Relaxed structures from a DFT study of these cases:
- bis(acetylacetonato)dioxomolybdenum adsorbed on amorphous Ta2O5 with 4.7 OH per nm²
- the reaction O-H* + MoO2(acac)2 → O-MoO2(acac)* + Hacac (MoO2(acac)2 = bis(acetylacetonato)dioxomolybdenum) on amorphous Ta2O5 with 4.7 OH per nm²
- the reaction O-H* + MoO2(acac)2 → O-MoO(OH)(acac)2* (MoO2(acac)2 = bis(acetylacetonato)dioxomolybdenum) on amorphous Ta2O5 with 4.7 OH per nm²

They can include metastable forms and reference structures, such as a clean host or a free molecule. Learned potentials proposed many of the starting structures, and made any amorphous part.

A slab (C10H26MoO72Ta24), relaxed in r2SCAN+rVV10 with the first 49 atoms held:
133
Lattice="11.1278 0 0 -0.443 11.4116 0 0 0 35" pbc="T T F"
H 3.724 9.519 6
H 2.882 7.387 6.176
O 2.842 9.295 6.318
O 2.924 6.495 6.567
H 0.595 9.244 6.573
H 1.854 0.684 7.546
O 0.745 9.534 7.479
H 6.773 5.905 7.679
O 9.882 7.999 7.74
O 7.698 6.181 7.752
O 4.599 10.292 7.785
O 2.536 0.328 8.125
O 4.84 5.154 8.054
Ta 2.679 9.712 8.248
Ta 3.183 6.081 8.387
O 7.596 0.341 8.471
O 9.711 10.951 8.577
H 5.228 4.592 8.747
O 1.61 5.16 8.701
O 10.525 2.332 8.774
O 10.202 5.142 8.752
Ta 9.133 6.652 8.841
O 3.209 7.957 8.753
Ta 5.841 0.005 9.033
O 1.934 2.64 8.963
Ta 10.502 9.309 9.037
O 4.866 1.625 9.154
Ta 9.224 1.087 9.33
Ta 0.372 3.85 9.551
O 7.918 2.576 9.663
O 1.227 9.526 9.707
Ta 3.028 1.444 9.814
O 8.508 8.423 9.819
O 3.427 10.754 9.916
O -0.254 7.551 10.128
O 3.652 5.792 10.381
O 8.093 5.994 10.474
O 5.946 4.169 10.618
O 5.814 10.594 10.649
Ta 7.89 4.029 10.814
O 9.86 3.814 10.904
O 9.649 0.663 11.041
O 5.704 8.032 10.97
O 10.435 9.963 11.014
O 1.763 1.004 11.234
O 3.557 2.826 11.165
O 1.224 3.877 11.188
Ta 7.494 7.897 11.373
O 2.809 8.551 11.393
Ta 4.329 4.61 11.546
Ta 0.817 8.418 11.541
Ta 4.373 9.527 11.604
Ta -0.2 11.398 12.217
O 1.226 6.712 12.339
O 7.716 9.405 12.467
O 3.777 11.232 12.513
O -0.044 2.024 12.568
O 8.002 3.507 12.586
Ta 1.942 2.723 12.717
O 10.252 8.085 12.744
O 0.998 9.98 12.719
O 2.923 4.61 12.945
O 5.391 5.506 12.869
Ta 10.035 3.588 12.986
O 9.948 5.431 12.99
O 7.714 6.84 13.007
O 4.824 9.036 13.339
O 3.563 2.326 13.72
O 9.708 11.109 13.697
O 1.648 0.877 13.769
O 0.783 3.928 13.817
Ta 1.747 5.863 13.983
Ta 3.508 0.412 14.092
Ta 9.654 7.005 14.093
O 2.94 7.311 14.169
Ta 8.195 10.165 14.169
Ta 6.483 5.962 14.319
O 6.69 11.298 14.257
O 9.4 3.198 14.763
O 0.167 6.598 14.938
O 8.698 8.498 14.964
O 2.871 10.116 15.036
Ta 3.98 8.58 15.118
O 8.324 5.693 15.163
O 5.568 7.228 15.192
O 6.251 4.318 15.283
O 4.828 0.795 15.509
H 3.169 4.474 15.704
O 2.532 5.195 15.687
Ta 7.988 3.769 15.88
Ta 6.539 0.303 16.099
O 5.422 9.681 16.113
O 7.343 2.039 16.222
H -0.189 10.666 16.218
O 8.039 10.791 16.153
H 5.986 9.077 16.642
H 3.142 6.819 16.66
O 3.355 7.768 16.75
H 8.488 10.366 16.9
H 0.267 5.059 17.025
H 1.298 10.291 17.092
C 0.227 10.439 17.207
O 7.082 7.994 17.516
O 8.489 4.255 17.622
H 1.295 8.009 17.59
C 10.697 9.218 17.745
C 0.241 8.018 17.837
H 0.015 11.297 17.848
H 8.813 5.158 17.858
O 6.471 0.111 17.981
C 0.372 5.52 18.012
C 10.724 6.79 18.044
O 9.446 9.381 18.089
H 1.434 5.695 18.162
O 9.46 6.696 18.216
H 6.298 10.887 18.658
H -0.025 4.824 18.752
Mo 8.03 8.225 18.91
O 7.268 9.523 19.705
H 7.057 3.969 19.767
O 7.312 6.63 19.857
O 9.489 8.059 20.524
C 7.84 5.722 20.617
C 7.027 4.481 20.734
H 5.986 4.736 20.934
C 9.809 7.058 21.223
C 9.053 5.868 21.263
H 0.785 7.226 21.343
H 7.408 3.813 21.503
H 9.4 5.054 21.882
C -0.065 7.181 22.03
H -0.079 8.125 22.576
H 0.074 6.35 22.718

A slab (C10H26MoO72Ta24), relaxed in r2SCAN+rVV10 with the first 49 atoms held:
133
Lattice="11.1278 0 0 -0.443 11.4116 0 0 0 35" pbc="T T F"
H 3.724 9.519 6
H 2.882 7.387 6.176
O 2.842 9.295 6.318
O 2.924 6.495 6.567
H 0.595 9.244 6.573
H 1.854 0.684 7.546
O 0.745 9.534 7.479
H 6.773 5.905 7.679
O 9.882 7.999 7.74
O 7.698 6.181 7.752
O 4.599 10.292 7.785
O 2.536 0.328 8.125
O 4.84 5.154 8.054
Ta 2.679 9.712 8.248
Ta 3.183 6.081 8.387
O 7.596 0.341 8.471
O 9.711 10.951 8.577
H 5.228 4.592 8.747
O 1.61 5.16 8.701
O 10.525 2.332 8.774
O 10.202 5.142 8.752
Ta 9.133 6.652 8.841
O 3.209 7.957 8.753
Ta 5.841 0.005 9.033
O 1.934 2.64 8.963
Ta 10.502 9.309 9.037
O 4.866 1.625 9.154
Ta 9.224 1.087 9.33
Ta 0.372 3.85 9.551
O 7.918 2.576 9.663
O 1.227 9.526 9.707
Ta 3.028 1.444 9.814
O 8.508 8.423 9.819
O 3.427 10.754 9.916
O -0.254 7.551 10.128
O 3.652 5.792 10.381
O 8.093 5.994 10.474
O 5.946 4.169 10.618
O 5.814 10.594 10.649
Ta 7.89 4.029 10.814
O 9.86 3.814 10.904
O 9.649 0.663 11.041
O 5.704 8.032 10.97
O 10.435 9.963 11.014
O 1.763 1.004 11.234
O 3.557 2.826 11.165
O 1.224 3.877 11.188
Ta 7.494 7.897 11.373
O 2.809 8.551 11.393
Ta 4.328 4.607 11.548
Ta 0.806 8.43 11.549
Ta 4.38 9.51 11.595
Ta 0.241 0.007 12.204
O 1.217 6.77 12.424
O 7.741 9.418 12.44
O 3.768 11.212 12.484
O -0.054 2.042 12.579
O 7.979 3.5 12.573
Ta 1.925 2.742 12.726
O 10.202 8.099 12.732
O 0.989 9.985 12.73
O 5.376 5.5 12.887
Ta 9.986 3.578 13.031
O 2.916 4.611 12.958
O 9.935 5.424 13.018
O 7.686 6.825 13.008
O 4.845 8.999 13.324
O 3.551 2.305 13.698
O 9.724 11.12 13.702
O 1.625 0.867 13.762
O 0.786 3.937 13.863
Ta 3.489 0.387 14.049
Ta 1.748 5.849 14.029
Ta 9.641 7.011 14.095
Ta 8.217 10.156 14.142
O 3.072 7.178 14.23
O 6.683 11.241 14.193
Ta 6.505 5.905 14.325
O 9.304 3.194 14.742
O 0.145 6.676 14.926
O 8.625 8.495 14.964
O 2.988 10.091 15.013
Ta 4.062 8.523 15.125
O 6.329 4.211 15.204
O 8.338 5.695 15.209
O 5.645 7.176 15.278
O 4.908 0.813 15.357
H 0.315 10.26 15.471
O 2.329 5.329 15.847
Ta 6.591 0.364 16.011
Ta 8.006 3.837 16.044
O 5.557 9.651 16.082
O 8.089 10.87 16.171
O 7.383 2.032 16.329
H 4.016 3.151 16.305
H 1.812 4.723 16.389
H 6.25 9.061 16.407
C 0.321 10.268 16.568
H 8.819 11.334 16.614
H 2.963 6.983 16.779
O 3.334 7.886 16.782
H 1.175 9.66 16.867
H 10.514 9.832 16.919
H 3.049 0.198 16.968
C 0.896 0.268 17.03
C 2.195 0.845 17.125
O 9.788 3.48 17.232
O 10.964 0.906 17.313
C 2.435 2.184 17.343
C 3.782 2.805 17.319
H 4.544 2.086 17.611
O 1.459 3.033 17.581
O 7.534 4.584 17.746
O 6.136 0.11 17.895
H 3.797 3.676 17.973
H 5.289 10.677 18.116
Mo 10.86 2.847 18.46
H 8.126 4.755 18.48
O 9.34 1.91 19.354
O -0.099 4.13 19.538
H 7.196 0.462 19.652
O 0.812 1.554 19.721
H 1.717 10.655 19.924
C 9.217 0.869 20.109
C 0.491 0.471 20.306
C 10.29 0.084 20.509
C 7.827 0.586 20.539
C 1.18 11.043 20.795
H 7.442 1.455 21.078
H 9.645 10.605 21.084
H 7.329 11.117 21.176
H 2.328 0.254 21.348
H 0.846 10.21 21.408

A slab (C10H26MoO72Ta24), relaxed in r2SCAN+rVV10 with the first 49 atoms held:
133
Lattice="11.1278 0 0 -0.443 11.4116 0 0 0 35" pbc="T T F"
H 3.724 9.519 6
H 2.882 7.387 6.176
O 2.842 9.295 6.318
O 2.924 6.495 6.567
H 0.595 9.244 6.573
H 1.854 0.684 7.546
O 0.745 9.534 7.479
H 6.773 5.905 7.679
O 9.882 7.999 7.74
O 7.698 6.181 7.752
O 4.599 10.292 7.785
O 2.536 0.328 8.125
O 4.84 5.154 8.054
Ta 2.679 9.712 8.248
Ta 3.183 6.081 8.387
O 7.596 0.341 8.471
O 9.711 10.951 8.577
H 5.228 4.592 8.747
O 1.61 5.16 8.701
O 10.525 2.332 8.774
O 10.202 5.142 8.752
Ta 9.133 6.652 8.841
O 3.209 7.957 8.753
Ta 5.841 0.005 9.033
O 1.934 2.64 8.963
Ta 10.502 9.309 9.037
O 4.866 1.625 9.154
Ta 9.224 1.087 9.33
Ta 0.372 3.85 9.551
O 7.918 2.576 9.663
O 1.227 9.526 9.707
Ta 3.028 1.444 9.814
O 8.508 8.423 9.819
O 3.427 10.754 9.916
O -0.254 7.551 10.128
O 3.652 5.792 10.381
O 8.093 5.994 10.474
O 5.946 4.169 10.618
O 5.814 10.594 10.649
Ta 7.89 4.029 10.814
O 9.86 3.814 10.904
O 9.649 0.663 11.041
O 5.704 8.032 10.97
O 10.435 9.963 11.014
O 1.763 1.004 11.234
O 3.557 2.826 11.165
O 1.224 3.877 11.188
Ta 7.494 7.897 11.373
O 2.809 8.551 11.393
Ta 0.821 8.421 11.543
Ta 4.33 4.607 11.55
Ta 4.348 9.567 11.65
Ta -0.194 11.398 12.209
O 1.244 6.723 12.364
O -0.06 2.025 12.527
O 7.738 9.393 12.48
O 8.01 3.523 12.585
O 3.697 11.171 12.643
Ta 1.942 2.703 12.706
O 0.996 9.967 12.722
O 10.258 8.095 12.752
Ta 10.057 3.591 12.943
O 2.916 4.609 12.929
O 5.398 5.421 12.941
O 9.979 5.438 12.963
O 7.713 6.818 13.018
O 4.841 8.988 13.359
O 1.606 0.872 13.688
O 3.539 2.326 13.734
O 9.745 11.089 13.705
O 0.78 3.91 13.815
Ta 1.765 5.845 13.991
Ta 9.681 6.986 14.085
Ta 3.425 0.44 14.237
O 2.96 7.288 14.222
Ta 8.257 10.127 14.171
O 6.79 11.302 14.243
Ta 6.524 5.913 14.353
O 9.39 3.147 14.712
O 0.185 6.577 14.955
O 8.722 8.454 14.994
Ta 4.025 8.553 15.143
O 2.942 10.088 15.116
O 8.394 5.669 15.166
O 5.676 7.225 15.245
O 4.975 0.834 15.417
O 6.364 4.321 15.432
H 3.158 4.348 15.635
O 2.583 5.121 15.658
Ta 8.147 3.768 15.924
Ta 6.63 0.356 16.057
O 2.409 1.178 16.139
O 5.477 9.699 16.133
O 10.81 1.194 16.246
O 8.045 10.708 16.181
O 7.46 2.031 16.327
H 6.17 9.102 16.442
H 0.104 8.359 16.579
H 3.232 6.776 16.695
O 3.449 7.721 16.793
H 8.546 10.392 16.944
Mo 1.054 1.214 17.22
H 0.688 5.676 17.257
O 0.834 3.168 17.633
O 8.947 4.159 17.594
O 0.685 10.691 17.603
C 0.073 8.452 17.667
H 9.813 3.774 17.803
O 6.374 0.13 17.988
H 1.083 8.199 17.998
C -0.211 9.858 18.029
H 10.467 7.759 18.072
C 1.608 4.028 18.232
C 1.076 5.415 18.241
H 5.417 10.778 18.266
H 1.84 6.128 18.542
C 9.811 10.24 18.768
O 10.814 1.112 18.931
O 2.459 1.374 18.853
C 2.783 3.701 18.878
H 0.249 5.463 18.959
H 9.142 9.465 19.118
C 10.064 0.15 19.248
C 3.156 2.376 19.183
H 5.146 1.69 19.256
H 3.381 4.509 19.273
H 8.018 0.535 19.534
C 4.407 2.105 19.952
C 8.917 0.438 20.157
H 4.815 3.002 20.411
H 4.216 1.342 20.706
H 9.083 1.374 20.686
H 8.299 11.033 20.858

A slab (C10H26MoO72Ta24), relaxed in r2SCAN+rVV10 with the first 49 atoms held:
133
Lattice="11.1278 0 0 -0.443 11.4116 0 0 0 35" pbc="T T F"
H 3.724 9.519 6
H 2.882 7.387 6.176
O 2.842 9.295 6.318
O 2.924 6.495 6.567
H 0.595 9.244 6.573
H 1.854 0.684 7.546
O 0.745 9.534 7.479
H 6.773 5.905 7.679
O 9.882 7.999 7.74
O 7.698 6.181 7.752
O 4.599 10.292 7.785
O 2.536 0.328 8.125
O 4.84 5.154 8.054
Ta 2.679 9.712 8.248
Ta 3.183 6.081 8.387
O 7.596 0.341 8.471
O 9.711 10.951 8.577
H 5.228 4.592 8.747
O 1.61 5.16 8.701
O 10.525 2.332 8.774
O 10.202 5.142 8.752
Ta 9.133 6.652 8.841
O 3.209 7.957 8.753
Ta 5.841 0.005 9.033
O 1.934 2.64 8.963
Ta 10.502 9.309 9.037
O 4.866 1.625 9.154
Ta 9.224 1.087 9.33
Ta 0.372 3.85 9.551
O 7.918 2.576 9.663
O 1.227 9.526 9.707
Ta 3.028 1.444 9.814
O 8.508 8.423 9.819
O 3.427 10.754 9.916
O -0.254 7.551 10.128
O 3.652 5.792 10.381
O 8.093 5.994 10.474
O 5.946 4.169 10.618
O 5.814 10.594 10.649
Ta 7.89 4.029 10.814
O 9.86 3.814 10.904
O 9.649 0.663 11.041
O 5.704 8.032 10.97
O 10.435 9.963 11.014
O 1.763 1.004 11.234
O 3.557 2.826 11.165
O 1.224 3.877 11.188
Ta 7.494 7.897 11.373
O 2.809 8.551 11.393
Ta 4.33 4.61 11.546
Ta 0.816 8.421 11.54
Ta 4.374 9.526 11.604
Ta -0.201 11.399 12.217
O 1.226 6.713 12.338
O 7.716 9.405 12.467
O 3.777 11.23 12.514
O -0.045 2.023 12.567
O 8.002 3.508 12.586
Ta 1.943 2.721 12.717
O 10.253 8.085 12.746
O 0.999 9.981 12.719
O 2.924 4.609 12.947
O 5.392 5.506 12.868
Ta 10.035 3.588 12.987
O 9.95 5.431 12.993
O 7.715 6.839 13.006
O 4.823 9.033 13.339
O 3.562 2.324 13.72
O 9.708 11.109 13.697
O 1.647 0.876 13.768
O 0.784 3.927 13.816
Ta 1.744 5.862 13.978
Ta 3.507 0.409 14.092
Ta 9.656 7.006 14.096
O 2.944 7.302 14.172
Ta 8.195 10.165 14.169
Ta 6.485 5.961 14.319
O 6.691 11.299 14.257
O 9.398 3.194 14.762
O 0.169 6.601 14.94
O 8.696 8.498 14.964
O 2.872 10.113 15.035
Ta 3.982 8.576 15.12
O 8.325 5.693 15.162
O 5.568 7.225 15.194
O 6.254 4.315 15.28
O 4.827 0.793 15.508
H 3.123 4.455 15.728
O 2.511 5.197 15.697
Ta 7.989 3.769 15.88
Ta 6.54 0.303 16.099
O 5.425 9.679 16.11
O 7.343 2.04 16.225
O 8.039 10.79 16.153
H -0.228 10.728 16.28
H 5.991 9.076 16.638
H 3.137 6.823 16.679
O 3.353 7.773 16.754
H 8.488 10.364 16.9
H 0.844 5.35 17.126
H 1.292 10.289 17.069
C 0.23 10.452 17.236
O 7.093 7.985 17.51
O 8.488 4.259 17.623
H 1.304 8.024 17.624
C 10.702 9.224 17.761
H 8.814 5.16 17.86
C 0.248 8.031 17.863
H 0.066 11.287 17.92
O 6.468 0.109 17.979
C 0.425 5.552 18.118
C 10.74 6.797 18.087
O 9.445 9.384 18.097
O 9.475 6.694 18.233
H -0.167 4.701 18.448
H 6.289 10.884 18.657
H 1.287 5.695 18.775
Mo 8.03 8.231 18.909
O 7.249 9.521 19.697
H 7.037 3.981 19.767
O 7.312 6.631 19.853
O 9.477 8.069 20.534
C 7.836 5.727 20.62
C 7.023 4.486 20.737
H 5.985 4.744 20.953
C 9.795 7.071 21.239
C 9.045 5.878 21.274
H 0.762 7.318 21.391
H 7.412 3.812 21.497
H 9.39 5.066 21.896
C -0.092 7.205 22.064
H 0.072 6.35 22.715
H -0.149 8.119 22.655

A slab (C10H26MoO72Ta24), relaxed in r2SCAN+rVV10 with the first 49 atoms held:
133
Lattice="11.1278 0 0 -0.443 11.4116 0 0 0 35" pbc="T T F"
H 3.724 9.519 6
H 2.882 7.387 6.176
O 2.842 9.295 6.318
O 2.924 6.495 6.567
H 0.595 9.244 6.573
H 1.854 0.684 7.546
O 0.745 9.534 7.479
H 6.773 5.905 7.679
O 9.882 7.999 7.74
O 7.698 6.181 7.752
O 4.599 10.292 7.785
O 2.536 0.328 8.125
O 4.84 5.154 8.054
Ta 2.679 9.712 8.248
Ta 3.183 6.081 8.387
O 7.596 0.341 8.471
O 9.711 10.951 8.577
H 5.228 4.592 8.747
O 1.61 5.16 8.701
O 10.525 2.332 8.774
O 10.202 5.142 8.752
Ta 9.133 6.652 8.841
O 3.209 7.957 8.753
Ta 5.841 0.005 9.033
O 1.934 2.64 8.963
Ta 10.502 9.309 9.037
O 4.866 1.625 9.154
Ta 9.224 1.087 9.33
Ta 0.372 3.85 9.551
O 7.918 2.576 9.663
O 1.227 9.526 9.707
Ta 3.028 1.444 9.814
O 8.508 8.423 9.819
O 3.427 10.754 9.916
O -0.254 7.551 10.128
O 3.652 5.792 10.381
O 8.093 5.994 10.474
O 5.946 4.169 10.618
O 5.814 10.594 10.649
Ta 7.89 4.029 10.814
O 9.86 3.814 10.904
O 9.649 0.663 11.041
O 5.704 8.032 10.97
O 10.435 9.963 11.014
O 1.763 1.004 11.234
O 3.557 2.826 11.165
O 1.224 3.877 11.188
Ta 7.494 7.897 11.373
O 2.809 8.551 11.393
Ta 0.807 8.434 11.548
Ta 4.331 4.611 11.554
Ta 4.38 9.508 11.6
Ta 0.221 0.01 12.209
O 1.235 6.777 12.435
O 7.733 9.411 12.445
O 3.754 11.191 12.487
O -0.063 2.045 12.558
O 7.994 3.505 12.58
Ta 1.93 2.723 12.716
O 10.222 8.105 12.729
O 0.998 9.999 12.72
O 5.382 5.495 12.902
Ta 10.008 3.598 13.004
O 2.923 4.585 12.965
O 9.968 5.44 12.976
O 7.699 6.826 12.999
O 4.836 8.99 13.338
O 3.533 2.248 13.678
O 9.698 11.112 13.694
O 1.568 0.863 13.774
O 0.787 3.926 13.853
Ta 3.413 0.325 14.042
Ta 1.746 5.827 14.024
Ta 9.651 7.009 14.081
O 3.114 7.1 14.247
Ta 8.196 10.148 14.159
O 6.616 11.189 14.186
Ta 6.503 5.947 14.341
O 9.351 3.25 14.752
O 0.147 6.666 14.926
O 8.656 8.492 14.959
O 2.896 10.005 14.952
Ta 4.046 8.5 15.128
O 8.346 5.683 15.161
O 6.294 4.323 15.317
O 5.696 7.262 15.283
O 4.753 0.737 15.414
H 0.407 9.85 15.512
O 2.271 5.281 15.866
Ta 6.491 0.348 15.97
Ta 8.016 3.812 16.003
O 7.181 2.078 16.103
O 8.021 10.88 16.114
O 5.364 9.733 16.211
H 1.665 4.734 16.378
H 3.596 3.05 16.475
C 0.38 9.798 16.608
H 8.742 11.019 16.749
H 2.95 6.92 16.755
O 3.321 7.823 16.774
H 5.893 9.227 16.839
H 1.266 9.23 16.897
H 10.594 9.288 16.909
C 0.404 11.183 17.147
H 2.548 11.356 17.05
C 2.074 0.484 17.245
O 9.48 2.621 17.211
O 10.868 0.284 17.494
C 2.165 1.839 17.483
C 3.447 2.588 17.458
H 4.287 1.924 17.648
O 1.114 2.594 17.722
O 7.947 4.604 17.733
O 6.376 0.236 17.929
H 3.411 3.394 18.191
H 6.857 0.932 18.39
H 8.608 4.541 18.432
Mo 10.516 2.211 18.536
O 9.16 1.02 19.432
O 10.36 3.567 19.542
H 6.982 10.446 19.527
O 0.66 1.193 19.904
C 8.81 11.34 20.126
H 1.988 10.576 20.192
C 0.547 0.061 20.463
C 7.511 10.693 20.452
C 10.006 10.799 20.568
C 1.353 10.884 21.028
H 6.875 11.41 20.978
H 7.647 9.807 21.066
H 9.972 9.864 21.105
H 2.345 0.236 21.578
H 1.16 10.021 21.662

A slab (H12O66Ta24), relaxed in r2SCAN+rVV10 with the first 49 atoms held:
102
Lattice="11.1278 0 0 -0.443 11.4116 0 0 0 35" pbc="T T F"
H 3.724 9.519 6
H 2.882 7.387 6.176
O 2.842 9.295 6.318
O 2.924 6.495 6.567
H 0.595 9.244 6.573
H 1.854 0.684 7.546
O 0.745 9.534 7.479
H 6.773 5.905 7.679
O 9.882 7.999 7.74
O 7.698 6.181 7.752
O 4.599 10.291 7.785
O 2.536 0.328 8.125
O 4.84 5.154 8.054
Ta 2.679 9.712 8.248
Ta 3.183 6.081 8.387
O 7.596 0.341 8.471
O 9.711 10.951 8.577
H 5.228 4.593 8.747
O 1.61 5.16 8.701
O 10.525 2.332 8.774
O 10.202 5.142 8.752
Ta 9.133 6.652 8.841
O 3.209 7.957 8.753
Ta 5.841 0.005 9.033
O 1.934 2.64 8.963
Ta 10.502 9.309 9.037
O 4.866 1.625 9.154
Ta 9.224 1.087 9.33
Ta 0.371 3.85 9.551
O 7.918 2.576 9.663
O 1.227 9.525 9.707
Ta 3.028 1.444 9.814
O 8.508 8.423 9.819
O 3.427 10.754 9.916
O -0.254 7.551 10.129
O 3.652 5.793 10.381
O 8.093 5.995 10.474
O 5.946 4.169 10.618
O 5.814 10.594 10.649
Ta 7.89 4.029 10.814
O 9.86 3.814 10.904
O 9.649 0.663 11.041
O 5.704 8.032 10.97
O 10.435 9.963 11.014
O 1.763 1.004 11.234
O 3.557 2.826 11.165
O 1.224 3.877 11.188
Ta 7.494 7.897 11.373
O 2.809 8.551 11.393
Ta 4.323 4.61 11.55
Ta 0.817 8.409 11.55
Ta 4.372 9.529 11.608
Ta -0.198 11.397 12.213
O 1.24 6.731 12.385
O 7.718 9.398 12.474
O 3.772 11.23 12.502
O -0.053 2.023 12.559
O 7.999 3.504 12.582
Ta 1.938 2.725 12.714
O 1.005 9.981 12.712
O 10.245 8.092 12.753
O 2.91 4.621 12.939
O 5.378 5.508 12.886
Ta 10.033 3.584 12.973
O 9.941 5.43 12.988
O 7.708 6.83 13.007
O 4.84 9.045 13.353
O 3.547 2.33 13.71
O 9.717 11.097 13.695
O 1.633 0.88 13.755
O 0.767 3.929 13.814
Ta 1.737 5.84 14.037
Ta 3.484 0.401 14.078
Ta 9.66 6.997 14.094
Ta 8.221 10.143 14.174
O 6.714 11.295 14.242
Ta 6.486 5.961 14.323
O 2.924 7.31 14.261
O 9.373 3.17 14.744
O 0.153 6.587 14.957
O 8.68 8.474 14.975
O 2.885 10.119 15.007
Ta 3.994 8.577 15.127
O 8.329 5.683 15.172
O 5.618 7.254 15.214
O 6.272 4.304 15.283
O 4.842 0.841 15.443
O 2.519 5.134 15.682
H 3.107 4.379 15.769
Ta 8.008 3.764 15.881
Ta 6.53 0.328 16.044
O 5.368 9.771 16.207
O 8.04 10.766 16.158
O 7.351 2.039 16.293
O 3.472 7.89 16.836
H 3.163 6.977 16.916
H 8.336 10.232 16.898
H 5.472 9.442 17.108
O 8.562 4.234 17.623
H 9.011 5.046 17.87
O 6.452 0.072 17.971
H 6.864 0.705 18.564

A slab (C5H18MoO70Ta24), relaxed in r2SCAN+rVV10 with the first 49 atoms held:
118
Lattice="11.1278 0 0 -0.443 11.4116 0 0 0 35" pbc="T T F"
H 3.724 9.519 6
H 2.882 7.387 6.176
O 2.842 9.295 6.318
O 2.924 6.495 6.567
H 0.595 9.244 6.573
H 1.854 0.684 7.546
O 0.745 9.534 7.479
H 6.773 5.905 7.679
O 9.882 7.999 7.74
O 7.698 6.181 7.752
O 4.599 10.291 7.785
O 2.536 0.328 8.125
O 4.84 5.154 8.054
Ta 2.679 9.712 8.248
Ta 3.183 6.081 8.387
O 7.596 0.341 8.471
O 9.711 10.951 8.577
H 5.228 4.593 8.747
O 1.61 5.16 8.701
O 10.525 2.332 8.774
O 10.202 5.142 8.752
Ta 9.133 6.652 8.841
O 3.209 7.957 8.753
Ta 5.841 0.005 9.033
O 1.934 2.64 8.963
Ta 10.502 9.309 9.037
O 4.866 1.625 9.154
Ta 9.224 1.087 9.33
Ta 0.371 3.85 9.551
O 7.918 2.576 9.663
O 1.227 9.525 9.707
Ta 3.028 1.444 9.814
O 8.508 8.423 9.819
O 3.427 10.754 9.916
O -0.254 7.551 10.129
O 3.652 5.793 10.381
O 8.093 5.995 10.474
O 5.946 4.169 10.618
O 5.814 10.594 10.649
Ta 7.89 4.029 10.814
O 9.86 3.814 10.904
O 9.649 0.663 11.041
O 5.704 8.032 10.97
O 10.435 9.963 11.014
O 1.763 1.004 11.234
O 3.557 2.826 11.165
O 1.224 3.877 11.188
Ta 7.494 7.897 11.373
O 2.809 8.551 11.393
Ta 0.8 8.453 11.54
Ta 4.329 4.604 11.557
Ta 4.378 9.509 11.609
Ta 0.237 0.008 12.212
O 1.275 6.787 12.466
O 7.703 9.411 12.461
O 3.813 11.203 12.51
O -0.048 2.022 12.564
O 7.975 3.516 12.574
Ta 1.938 2.725 12.716
O 10.205 8.068 12.675
O 0.993 9.985 12.713
O 5.382 5.443 12.928
Ta 9.992 3.557 13.01
O 2.909 4.624 12.978
O 7.681 6.825 13.004
O 9.966 5.407 13.051
O 4.79 8.947 13.356
O 3.573 2.31 13.653
O 9.726 11.109 13.693
O 1.648 0.872 13.767
O 0.771 3.91 13.82
Ta 1.69 5.836 14.019
Ta 3.516 0.4 14.072
Ta 9.646 7.029 14.086
Ta 8.21 10.172 14.15
O 6.721 11.335 14.195
Ta 6.502 5.926 14.359
O 3.017 7.041 14.556
O 9.325 3.09 14.708
O 0.16 6.759 14.916
O 2.922 10.061 14.932
O 8.675 8.513 14.954
O 8.353 5.754 15.184
Ta 4.053 8.549 15.177
O 5.649 7.223 15.273
O 4.86 0.861 15.421
O 6.414 4.315 15.384
Ta 6.595 0.436 16.002
Ta 8.176 3.895 16.039
O 1.804 4.969 15.958
O 5.431 9.787 16.12
O 8.053 10.796 16.14
O 7.444 2.077 16.235
H 1.831 0.005 16.433
O 10.217 4.554 16.587
H 8.259 10.182 16.85
O 3.506 8.14 16.975
H 5.51 9.513 17.043
H 3.24 0.719 17.235
Mo 0.71 4.394 17.255
H 3.068 7.347 17.295
C 2.227 0.351 17.395
O 1.579 2.609 17.362
O 6.413 0.097 17.919
C 1.34 1.437 17.885
O 8.034 4.172 17.913
H 1.797 10.902 18.06
H 6.719 0.791 18.509
H 8.83 4.223 18.462
O 0.991 5.526 18.476
C 0.325 1.18 18.78
O 10.611 3.366 18.828
H 0.22 0.171 19.151
C 10.551 2.167 19.215
H 8.533 2.29 19.862
C 9.466 1.827 20.19
H 9.337 0.754 20.308
H 9.714 2.263 21.161
